Relaxed structures: Fm-3m ScSe(100) on P63cm YInO3(10-10)

10 cells of ScSe(100) on 2 of YInO3(10-10), with [021] along [0001]; the film is strained by +2.9% and +0.5% in the plane and −0.3% along its normal. The learned potential PET-MAD placed the film on the substrate, for up to three pairs of terminations. DFT then relaxed up to 6 Å on each side of the interface, with the rest of the substrate held and the rest of the film rigid, and the same atoms of each slab alone.

The interface (48 In, 144 O, 50 Sc, 50 Se and 48 Y atoms), relaxed in r2SCAN+rVV10:
340
Lattice="0 12.2627 0 -12.5506 0 0 0 0 48" pbc="T T F"
O -10.771 0.902 6.861
O -4.495 0.902 6.861
O -6.492 3.372 6.915
O -0.217 3.372 6.915
O -8.049 7.035 6.859
O -1.774 7.035 6.859
O -12.329 9.507 6.915
O -6.054 9.507 6.915
In -10.722 2.915 7.07
In -4.447 2.915 7.07
O -10.442 4.929 7.086
O -4.167 4.929 7.086
In -8.101 9.046 7.068
In -1.825 9.046 7.068
O -8.383 11.06 7.084
O -2.108 11.06 7.084
Y -6.346 5.663 7.158
Y -0.071 5.663 7.158
Y -12.478 11.796 7.158
Y -6.202 11.796 7.158
Y -9.397 0.065 8.7
Y -3.122 0.065 8.7
O -7.148 0.773 8.745
O -0.872 0.773 8.745
In -7.379 2.873 8.724
In -1.104 2.873 8.724
Y -9.428 6.197 8.7
Y -3.153 6.197 8.7
O -11.677 6.904 8.743
O -5.402 6.904 8.743
In -11.446 9.005 8.723
In -5.171 9.005 8.723
O -9.443 2.478 8.772
O -3.167 2.478 8.772
O -7.531 5.004 8.849
O -1.255 5.004 8.849
O -9.381 8.61 8.769
O -3.106 8.61 8.769
O -11.293 11.135 8.849
O -5.018 11.135 8.849
O -10.383 4.977 10.417
O -4.108 4.977 10.417
O -8.442 11.108 10.418
O -2.167 11.108 10.418
In -10.475 2.879 10.588
In -4.2 2.879 10.588
O -6.305 3.198 10.552
O -0.03 3.198 10.552
Y -6.281 5.757 10.622
Y -0.006 5.757 10.622
In -8.35 9.011 10.586
In -2.075 9.011 10.586
O -12.52 9.33 10.552
O -6.244 9.33 10.552
Y -12.545 11.888 10.622
Y -6.269 11.888 10.622
O -8.284 6.94 10.749
O -2.008 6.94 10.749
O -10.542 0.809 10.75
O -4.266 0.809 10.75
O -7.413 0.8 12.23
O -1.138 0.8 12.23
O -11.413 6.931 12.23
O -5.138 6.931 12.23
In -7.321 2.879 12.389
In -1.046 2.879 12.389
O -9.413 3.226 12.389
O -3.138 3.226 12.389
Y -9.413 5.758 12.389
Y -3.138 5.758 12.389
In -11.505 9.011 12.389
In -5.229 9.011 12.389
O -9.413 9.357 12.389
O -3.138 9.357 12.389
Y -9.413 11.889 12.389
Y -3.138 11.889 12.389
O -7.234 4.981 12.54
O -0.959 4.981 12.54
O -11.592 11.112 12.54
O -5.316 11.112 12.54
Y -6.275 0.061 14.201
Y 0 0.061 14.201
O -10.275 0.8 14.201
O -4 0.8 14.201
O -6.275 2.484 14.201
O 0 2.484 14.201
In -10.459 2.879 14.201
In -4.183 2.879 14.201
O -10.633 4.981 14.201
O -4.357 4.981 14.201
Y -6.275 6.193 14.201
Y 0 6.193 14.201
O -8.551 6.931 14.201
O -2.275 6.931 14.201
O -6.275 8.615 14.201
O 0 8.615 14.201
In -8.367 9.011 14.201
In -2.092 9.011 14.201
O -8.193 11.112 14.201
O -1.918 11.112 14.201
O -7.234 4.981 15.862
O -0.959 4.981 15.862
O -11.592 11.112 15.862
O -5.316 11.112 15.862
In -7.321 2.879 16.012
In -1.046 2.879 16.012
O -9.413 3.226 16.012
O -3.138 3.226 16.012
Y -9.413 5.758 16.012
Y -3.138 5.758 16.012
In -11.505 9.011 16.012
In -5.229 9.011 16.012
O -9.413 9.357 16.012
O -3.138 9.357 16.012
Y -9.413 11.889 16.012
Y -3.138 11.889 16.012
O -7.413 0.8 16.171
O -1.138 0.8 16.171
O -11.413 6.931 16.171
O -5.138 6.931 16.171
O -10.551 0.8 17.665
O -4.275 0.8 17.665
O -8.275 6.931 17.665
O -2 6.931 17.665
In -10.459 2.879 17.824
In -4.184 2.879 17.824
O -6.275 3.226 17.824
O 0 3.226 17.824
Y -6.275 5.758 17.824
Y 0 5.758 17.824
In -8.367 9.011 17.824
In -2.092 9.011 17.824
O -6.275 9.357 17.824
O 0 9.357 17.824
Y -6.275 11.889 17.824
Y 0 11.889 17.824
O -10.372 4.981 17.974
O -4.097 4.981 17.974
O -8.454 11.112 17.974
O -2.179 11.112 17.974
Y -9.413 0.061 19.635
Y -3.138 0.061 19.635
O -7.138 0.8 19.635
O -0.862 0.8 19.635
O -9.413 2.484 19.635
O -3.138 2.484 19.635
In -7.321 2.879 19.635
In -1.046 2.879 19.635
O -7.495 4.981 19.635
O -1.22 4.981 19.635
Y -9.413 6.193 19.635
Y -3.138 6.193 19.635
O -11.688 6.931 19.635
O -5.413 6.931 19.635
O -9.413 8.615 19.635
O -3.138 8.615 19.635
In -11.505 9.011 19.635
In -5.23 9.011 19.635
O -11.331 11.112 19.635
O -5.056 11.112 19.635
O -10.372 4.981 21.296
O -4.097 4.981 21.296
O -8.454 11.112 21.296
O -2.179 11.112 21.296
In -10.459 2.879 21.447
In -4.184 2.879 21.447
O -6.275 3.226 21.447
O 0 3.226 21.447
Y -6.275 5.758 21.447
Y 0 5.758 21.447
In -8.367 9.011 21.447
In -2.092 9.011 21.447
O -6.275 9.357 21.447
O 0 9.357 21.447
Y -6.275 11.889 21.447
Y 0 11.889 21.447
O -10.551 0.8 21.606
O -4.275 0.8 21.606
O -8.275 6.931 21.606
O -2 6.931 21.606
O -1.182 0.813 23.04
O -7.361 0.824 23.064
O -11.4 6.945 23.097
O -5.097 6.941 23.077
Y -9.4 5.703 23.205
Y -3.186 5.746 23.243
Y -9.391 11.895 23.231
Y -3.085 11.873 23.24
In -7.317 2.916 23.301
In -1.08 2.892 23.272
O -9.409 3.268 23.289
O -3.199 3.257 23.291
In -5.263 9.027 23.297
In -11.458 9.056 23.282
O -9.378 9.459 23.298
O -7.207 5.003 23.411
O -0.974 5.004 23.427
O -3.11 9.334 23.357
O -5.275 11.149 23.383
O -11.572 11.16 23.362
Y -6.237 0.122 24.84
O -10.221 0.938 24.9
Y -12.511 6.321 24.919
Y -6.433 6.407 24.946
O -8.633 6.864 24.885
O -6.543 8.638 24.862
Y -12.433 0.09 24.951
O -12.517 2.411 24.986
In -4.21 2.871 25.119
O -4.585 5.05 25.148
O -12.549 8.665 25.061
O -1.831 11.183 25.089
O -4.018 0.713 25.206
O -6.348 2.436 25.198
In -10.423 2.951 25.199
O -10.553 5.006 25.183
In -2.066 9.024 25.196
O -8.149 11.41 25.233
O -2.221 6.835 25.264
In -8.635 9.076 25.34
O -2.704 3.434 26.384
O -11.335 11.352 26.529
Y -9.462 0.001 26.802
Y -3.227 5.584 26.776
Y -9.524 6.302 26.766
Y -2.931 11.909 26.867
In -0.724 3.015 26.97
O -11.789 6.705 26.981
O -7.235 6.117 27.144
In -11.594 9.309 27.146
O -2.848 9.564 27.092
O -9.139 2.363 27.223
In -6.315 10.132 27.292
In -6.85 2.961 27.351
O -1.235 0.888 27.642
O -4.468 7.22 27.755
O -8.185 11.02 28.148
O -4.727 11.816 28.103
O -10.352 4.869 28.254
O -1.748 5.07 28.351
Sc -12.256 5.514 28.405
Sc -6.255 6.867 28.603
Sc -3.365 8.637 28.667
Sc -9.852 3.202 28.926
Sc -0.869 0.831 29.533
Sc -8.422 10.708 29.972
Sc -4.673 11.931 29.98
Se -10.889 12.002 30.023
Se -3.308 2.083 30.098
Se -1.044 7.282 30.118
Se -9.583 8.27 30.055
Se -5.756 9.327 30.124
Se -2.065 10.741 30.096
Se -7.099 0.883 30.21
Se -12.264 3.239 30.249
Sc -2.158 4.581 30.171
Se -8.002 4.672 30.161
Sc -12.004 9.474 30.164
Sc -5.797 3.219 30.343
Se -4.565 5.613 30.268
Sc -9.632 8.195 32.747
Se -0.82 0.873 32.807
Se -9.584 2.11 32.827
Sc -8.299 4.545 32.818
Se -10.865 5.772 32.818
Sc -0.798 7.1 32.84
Se -8.332 10.67 32.834
Sc -10.868 11.94 32.813
Se -4.585 11.88 32.843
Sc -7.101 0.93 32.88
Sc -3.343 2.082 32.874
Sc -12.045 3.316 32.922
Se -5.81 3.309 32.946
Se -2.057 4.566 32.89
Sc -4.626 5.762 32.918
Se -7.097 7.007 32.857
Se -3.322 8.223 32.854
Sc -5.796 9.391 32.902
Se -12.07 9.493 32.858
Sc -2.028 10.648 32.86
Se -7.084 0.874 35.576
Sc -0.809 0.874 35.576
Sc -9.594 2.1 35.576
Se -3.319 2.1 35.576
Se -12.104 3.327 35.576
Sc -5.829 3.327 35.576
Se -8.339 4.553 35.576
Sc -2.064 4.553 35.576
Sc -10.849 5.779 35.576
Se -4.574 5.779 35.576
Sc -7.084 7.005 35.576
Se -0.809 7.005 35.576
Se -9.594 8.232 35.576
Sc -3.319 8.232 35.576
Sc -12.104 9.458 35.576
Se -5.829 9.458 35.576
Sc -8.339 10.684 35.576
Se -2.064 10.684 35.576
Se -10.849 11.911 35.576
Sc -4.574 11.911 35.576
Se -0.807 0.868 38.214
Se -9.592 2.095 38.214
Se -5.827 3.321 38.214
Se -2.062 4.547 38.214
Se -10.847 5.773 38.214
Se -7.082 7 38.214
Se -3.317 8.226 38.214
Se -12.102 9.452 38.214
Se -8.337 10.678 38.214
Se -4.572 11.905 38.214
Sc -7.078 0.868 38.333
Sc -3.313 2.094 38.333
Sc -12.099 3.32 38.333
Sc -8.333 4.547 38.333
Sc -4.568 5.773 38.333
Sc -0.803 6.999 38.333
Sc -9.588 8.225 38.333
Sc -5.823 9.452 38.333
Sc -2.058 10.678 38.333
Sc -10.844 11.904 38.333
Sc -0.801 0.868 40.775
Sc -9.586 2.094 40.775
Sc -5.821 3.32 40.775
Sc -2.056 4.546 40.775
Sc -10.841 5.773 40.775
Sc -7.076 6.999 40.775
Sc -3.311 8.225 40.775
Sc -12.096 9.451 40.775
Sc -8.331 10.678 40.775
Sc -4.566 11.904 40.775
Se -7.077 0.868 41.105
Se -3.312 2.094 41.105
Se -12.097 3.32 41.105
Se -8.332 4.546 41.105
Se -4.567 5.773 41.105
Se -0.802 6.999 41.105
Se -9.587 8.225 41.105
Se -5.822 9.451 41.105
Se -2.057 10.678 41.105
Se -10.842 11.904 41.105

The strained slab of Fm-3m ScSe(100) alone (50 Sc and 50 Se atoms), relaxed in r2SCAN+rVV10:
100
Lattice="0 12.2627 0 -12.5506 0 0 0 0 25.6" pbc="T T F"
Se -7.069 0.855 7.168
Se -3.304 2.082 7.168
Se -12.089 3.308 7.167
Se -8.324 4.534 7.167
Se -4.559 5.761 7.167
Se -0.793 6.987 7.167
Se -9.579 8.213 7.167
Se -5.814 9.439 7.167
Se -2.049 10.665 7.167
Se -10.834 11.892 7.167
Sc -0.793 0.856 7.588
Sc -9.579 2.081 7.588
Sc -5.814 3.309 7.588
Sc -2.049 4.534 7.588
Sc -10.834 5.76 7.588
Sc -7.069 6.986 7.588
Sc -3.304 8.213 7.588
Sc -12.089 9.439 7.588
Sc -8.325 10.666 7.588
Sc -4.558 11.891 7.588
Sc -7.07 0.856 9.951
Sc -3.303 2.083 9.951
Sc -12.089 3.308 9.951
Sc -8.324 4.535 9.951
Sc -4.559 5.762 9.951
Sc -0.794 6.988 9.951
Sc -9.579 8.214 9.951
Sc -5.813 9.44 9.951
Sc -2.049 10.666 9.951
Sc -10.834 11.894 9.951
Se -0.794 0.856 10.165
Se -9.579 2.083 10.165
Se -5.814 3.309 10.165
Se -2.049 4.536 10.165
Se -10.835 5.761 10.165
Se -7.069 6.988 10.165
Se -3.304 8.214 10.165
Se -12.089 9.441 10.165
Se -8.324 10.666 10.165
Se -4.559 11.894 10.165
Se -7.07 0.861 12.81
Sc -0.795 0.861 12.81
Sc -9.581 2.087 12.81
Se -3.305 2.087 12.81
Se -12.091 3.313 12.81
Sc -5.815 3.313 12.81
Se -8.325 4.54 12.81
Sc -2.05 4.54 12.81
Sc -10.835 5.766 12.81
Se -4.56 5.766 12.81
Sc -7.07 6.992 12.81
Se -0.795 6.992 12.81
Se -9.581 8.218 12.81
Sc -3.305 8.218 12.81
Sc -12.091 9.445 12.81
Se -5.815 9.445 12.81
Sc -8.325 10.671 12.81
Se -2.05 10.671 12.81
Se -10.835 11.897 12.81
Sc -4.56 11.897 12.81
Se -0.793 0.855 15.447
Se -9.578 2.081 15.447
Se -5.813 3.308 15.447
Se -2.048 4.534 15.447
Se -10.833 5.76 15.447
Se -7.068 6.986 15.447
Se -3.303 8.213 15.447
Se -12.088 9.439 15.447
Se -8.323 10.665 15.447
Se -4.558 11.891 15.447
Sc -7.064 0.854 15.567
Sc -3.299 2.081 15.567
Sc -12.085 3.307 15.567
Sc -8.319 4.533 15.567
Sc -4.554 5.76 15.567
Sc -0.789 6.986 15.567
Sc -9.575 8.212 15.567
Sc -5.809 9.438 15.567
Sc -2.044 10.665 15.567
Sc -10.83 11.891 15.567
Sc -0.787 0.854 18.009
Sc -9.572 2.08 18.009
Sc -5.807 3.307 18.009
Sc -2.042 4.533 18.009
Sc -10.827 5.759 18.009
Sc -7.062 6.985 18.009
Sc -3.297 8.212 18.009
Sc -12.082 9.438 18.009
Sc -8.317 10.664 18.009
Sc -4.552 11.891 18.009
Se -7.063 0.854 18.338
Se -3.298 2.08 18.338
Se -12.083 3.307 18.338
Se -8.318 4.533 18.338
Se -4.553 5.759 18.338
Se -0.788 6.985 18.338
Se -9.573 8.212 18.338
Se -5.808 9.438 18.338
Se -2.043 10.664 18.338
Se -10.828 11.89 18.338

The interface (48 In, 144 O, 50 Sc, 50 Se and 48 Y atoms), relaxed in r2SCAN+rVV10:
340
Lattice="0 12.2627 0 -12.5506 0 0 0 0 48" pbc="T T F"
O -6.499 2.427 7.046
O -0.224 2.427 7.046
O -10.788 4.937 7.026
O -4.513 4.937 7.026
O -12.323 8.56 7.042
O -6.047 8.56 7.042
O -8.037 11.066 7.024
O -1.762 11.066 7.024
O -10.409 0.913 7.187
O -4.133 0.913 7.187
In -10.732 2.919 7.193
In -4.456 2.919 7.193
O -8.414 7.045 7.186
O -2.139 7.045 7.186
In -8.092 9.051 7.192
In -1.817 9.051 7.192
Y -6.314 0.172 7.294
Y -0.039 0.172 7.294
Y -12.51 6.306 7.296
Y -6.234 6.306 7.296
O -7.234 5.012 8.744
O -0.958 5.012 8.744
O -11.591 11.144 8.744
O -5.316 11.144 8.744
Y -9.403 5.759 8.82
Y -3.128 5.759 8.82
In -11.428 9.031 8.85
In -5.152 9.031 8.85
Y -9.423 11.89 8.821
Y -3.147 11.89 8.821
In -7.398 2.899 8.85
In -1.123 2.899 8.85
O -9.456 3.286 8.893
O -3.181 3.286 8.893
O -9.369 9.418 8.893
O -3.094 9.418 8.893
O -7.438 0.788 9.09
O -1.162 0.788 9.09
O -11.387 6.92 9.091
O -5.111 6.92 9.091
O -10.546 0.805 10.539
O -4.27 0.805 10.539
O -8.28 6.937 10.538
O -2.004 6.937 10.538
In -10.48 2.882 10.709
In -4.205 2.882 10.709
O -6.312 3.218 10.671
O -0.037 3.218 10.671
Y -6.277 5.733 10.739
Y -0.001 5.733 10.739
In -8.346 9.013 10.709
In -2.071 9.013 10.709
O -12.513 9.351 10.671
O -6.237 9.351 10.671
Y -6.275 11.864 10.739
Y 0 11.864 10.739
O -10.376 4.975 10.858
O -4.101 4.975 10.858
O -8.449 11.105 10.859
O -2.174 11.105 10.859
Y -9.413 0.061 12.512
Y -3.138 0.061 12.512
O -7.138 0.8 12.512
O -0.862 0.8 12.512
O -9.413 2.484 12.512
O -3.138 2.484 12.512
In -7.321 2.879 12.512
In -1.046 2.879 12.512
O -7.495 4.981 12.512
O -1.22 4.981 12.512
Y -9.413 6.193 12.512
Y -3.138 6.193 12.512
O -11.688 6.931 12.512
O -5.413 6.931 12.512
O -9.413 8.615 12.512
O -3.138 8.615 12.512
In -11.505 9.011 12.512
In -5.23 9.011 12.512
O -11.331 11.112 12.512
O -5.056 11.112 12.512
O -10.372 4.981 14.173
O -4.097 4.981 14.173
O -8.454 11.112 14.173
O -2.179 11.112 14.173
In -10.459 2.879 14.324
In -4.184 2.879 14.324
O -6.275 3.226 14.324
O 0 3.226 14.324
Y -6.275 5.758 14.324
Y 0 5.758 14.324
In -8.367 9.011 14.324
In -2.092 9.011 14.324
O -6.275 9.357 14.324
O 0 9.357 14.324
Y -6.275 11.889 14.324
Y 0 11.889 14.324
O -10.551 0.8 14.483
O -4.275 0.8 14.483
O -8.275 6.931 14.483
O -2 6.931 14.483
O -7.413 0.8 15.976
O -1.138 0.8 15.976
O -11.413 6.931 15.976
O -5.138 6.931 15.976
In -7.321 2.879 16.135
In -1.046 2.879 16.135
O -9.413 3.226 16.135
O -3.138 3.226 16.135
Y -9.413 5.758 16.135
Y -3.138 5.758 16.135
In -11.505 9.011 16.135
In -5.229 9.011 16.135
O -9.413 9.357 16.135
O -3.138 9.357 16.135
Y -9.413 11.889 16.135
Y -3.138 11.889 16.135
O -7.234 4.981 16.286
O -0.959 4.981 16.286
O -11.592 11.112 16.286
O -5.316 11.112 16.286
Y -6.275 0.061 17.947
Y 0 0.061 17.947
O -10.275 0.8 17.947
O -4 0.8 17.947
O -6.275 2.484 17.947
O 0 2.484 17.947
In -10.459 2.879 17.947
In -4.183 2.879 17.947
O -10.633 4.981 17.947
O -4.357 4.981 17.947
Y -6.275 6.193 17.947
Y 0 6.193 17.947
O -8.551 6.931 17.947
O -2.275 6.931 17.947
O -6.275 8.615 17.947
O 0 8.615 17.947
In -8.367 9.011 17.947
In -2.092 9.011 17.947
O -8.193 11.112 17.947
O -1.918 11.112 17.947
O -7.234 4.981 19.608
O -0.959 4.981 19.608
O -11.592 11.112 19.608
O -5.316 11.112 19.608
In -7.321 2.879 19.758
In -1.046 2.879 19.758
O -9.413 3.226 19.758
O -3.138 3.226 19.758
Y -9.413 5.758 19.758
Y -3.138 5.758 19.758
In -11.505 9.011 19.758
In -5.229 9.011 19.758
O -9.413 9.357 19.758
O -3.138 9.357 19.758
Y -9.413 11.889 19.758
Y -3.138 11.889 19.758
O -7.413 0.8 19.917
O -1.138 0.8 19.917
O -11.413 6.931 19.917
O -5.138 6.931 19.917
O -10.551 0.8 21.411
O -4.275 0.8 21.411
O -8.275 6.931 21.411
O -2 6.931 21.411
In -10.459 2.879 21.57
In -4.184 2.879 21.57
O -6.275 3.226 21.57
O 0 3.226 21.57
Y -6.275 5.758 21.57
Y 0 5.758 21.57
In -8.367 9.011 21.57
In -2.092 9.011 21.57
O -6.275 9.357 21.57
O 0 9.357 21.57
Y -6.275 11.889 21.57
Y 0 11.889 21.57
O -10.372 4.981 21.721
O -4.097 4.981 21.721
O -8.454 11.112 21.721
O -2.179 11.112 21.721
Y -3.14 0.095 23.309
O -7.138 0.829 23.318
O -3.075 2.511 23.333
Y -3.162 6.238 23.308
O -11.267 11.144 23.302
O -5.061 11.106 23.338
Y -9.421 0.101 23.353
O -0.865 0.779 23.365
O -9.472 2.519 23.408
In -7.329 2.88 23.434
O -7.498 4.968 23.423
O -1.192 5.001 23.395
Y -9.387 6.203 23.392
O -11.676 6.923 23.411
O -5.44 6.934 23.389
O -9.402 8.589 23.372
O -3.121 8.606 23.433
In -5.212 9.005 23.41
In -11.489 9.056 23.395
In -0.993 2.875 23.46
O -4.151 4.984 24.855
O -0.148 9.573 24.984
O -2.416 11.014 25.002
Y -0.002 5.78 25.058
O -8.353 11.273 25.073
Y -6.197 11.877 25.059
Y -0.111 11.874 25.114
O -4.284 0.848 25.198
In -4.134 2.901 25.176
O -12.451 3.359 25.237
Y -6.237 5.685 25.188
In -8.381 9.056 25.18
O -6.287 9.353 25.207
O -6.291 3.113 25.307
O -10.389 5.201 25.294
O -2.03 6.888 25.308
O -10.683 0.687 25.395
In -10.376 2.872 25.354
O -8.158 6.947 25.377
In -2.102 8.988 25.396
O -1.344 0.8 26.442
O -9.912 9.54 26.428
O -2.774 3.417 26.669
In -7.988 2.797 26.829
Y -3.031 5.572 26.774
Y -9.648 11.671 26.835
Y -3.189 11.961 26.759
O -5.282 11.31 26.938
Y -9.244 5.907 27.017
In -11.806 8.706 26.993
In -0.829 2.642 27.235
O -7.203 4.878 27.192
O -5.013 6.273 27.199
In -5.909 9.387 27.388
O -2.817 9.765 27.569
O -8.037 0.718 27.809
O -11.662 11.196 27.766
O -1.379 6.089 28.05
O -9.445 3.989 28.17
O -10.339 7.318 28.191
Sc -5.982 5.427 28.587
Sc -2.864 9.825 29.438
Sc -11.784 11.311 29.607
Sc -7.838 0.411 29.673
Sc -1.546 6.293 29.839
Se -1.759 0.204 29.919
Se -6.576 2.853 29.971
Sc -9.286 3.877 29.999
Sc -10.398 7.607 29.999
Se -9.133 10.161 29.982
Se -10.472 1.429 30.093
Se -2.928 3.906 30.059
Se -7.917 6.45 30.134
Se -4.153 7.536 30.102
Se -0.381 8.827 30.096
Se -5.348 11.36 30.07
Sc -0.402 2.703 30.165
Se -11.682 5.126 30.233
Sc -6.597 8.935 30.223
Sc -4.143 1.527 30.34
Se -7.914 0.323 32.726
Sc -1.732 0.323 32.733
Se -11.698 11.291 32.747
Sc -10.503 1.491 32.832
Sc -6.544 2.728 32.785
Se -0.416 2.688 32.838
Se -9.145 3.946 32.817
Sc -2.891 3.896 32.778
Se -5.394 5.181 32.8
Se -1.655 6.403 32.798
Sc -7.84 6.482 32.843
Se -10.416 7.634 32.813
Sc -4.265 7.659 32.788
Sc -9.062 10.078 32.761
Se -2.892 10.067 32.751
Sc -5.408 11.299 32.772
Se -4.159 1.485 32.898
Sc -11.724 5.098 32.88
Se -6.655 8.894 32.859
Sc -0.39 8.859 32.863
Sc -7.915 0.273 35.523
Se -1.64 0.273 35.523
Se -10.425 1.499 35.523
Sc -4.15 1.499 35.523
Se -6.66 2.725 35.523
Sc -0.385 2.725 35.523
Sc -9.17 3.952 35.523
Se -2.895 3.952 35.523
Se -11.681 5.178 35.523
Sc -5.405 5.178 35.523
Se -7.915 6.404 35.523
Sc -1.64 6.404 35.523
Sc -10.425 7.631 35.523
Se -4.15 7.631 35.523
Sc -6.66 8.857 35.523
Se -0.385 8.857 35.523
Se -9.17 10.083 35.523
Sc -2.895 10.083 35.523
Sc -11.681 11.309 35.523
Se -5.405 11.309 35.523
Se -7.913 0.267 38.161
Se -4.148 1.493 38.161
Se -0.383 2.72 38.161
Se -9.168 3.946 38.161
Se -5.403 5.172 38.161
Se -1.638 6.399 38.161
Se -10.423 7.625 38.161
Se -6.658 8.851 38.161
Se -2.893 10.077 38.161
Se -11.678 11.304 38.161
Sc -1.634 0.267 38.28
Sc -10.419 1.493 38.28
Sc -6.654 2.719 38.28
Sc -2.889 3.946 38.28
Sc -11.675 5.172 38.28
Sc -7.909 6.398 38.28
Sc -4.144 7.624 38.28
Sc -0.379 8.851 38.28
Sc -9.164 10.077 38.28
Sc -5.399 11.303 38.28
Sc -7.907 0.266 40.722
Sc -4.142 1.493 40.722
Sc -0.377 2.719 40.722
Sc -9.162 3.945 40.722
Sc -5.397 5.171 40.722
Sc -1.632 6.398 40.722
Sc -10.417 7.624 40.722
Sc -6.652 8.85 40.722
Sc -2.887 10.077 40.722
Sc -11.672 11.303 40.722
Se -1.633 0.266 41.051
Se -10.418 1.493 41.051
Se -6.653 2.719 41.051
Se -2.888 3.945 41.051
Se -11.673 5.171 41.051
Se -7.908 6.398 41.051
Se -4.143 7.624 41.051
Se -0.378 8.85 41.051
Se -9.163 10.076 41.051
Se -5.398 11.303 41.051
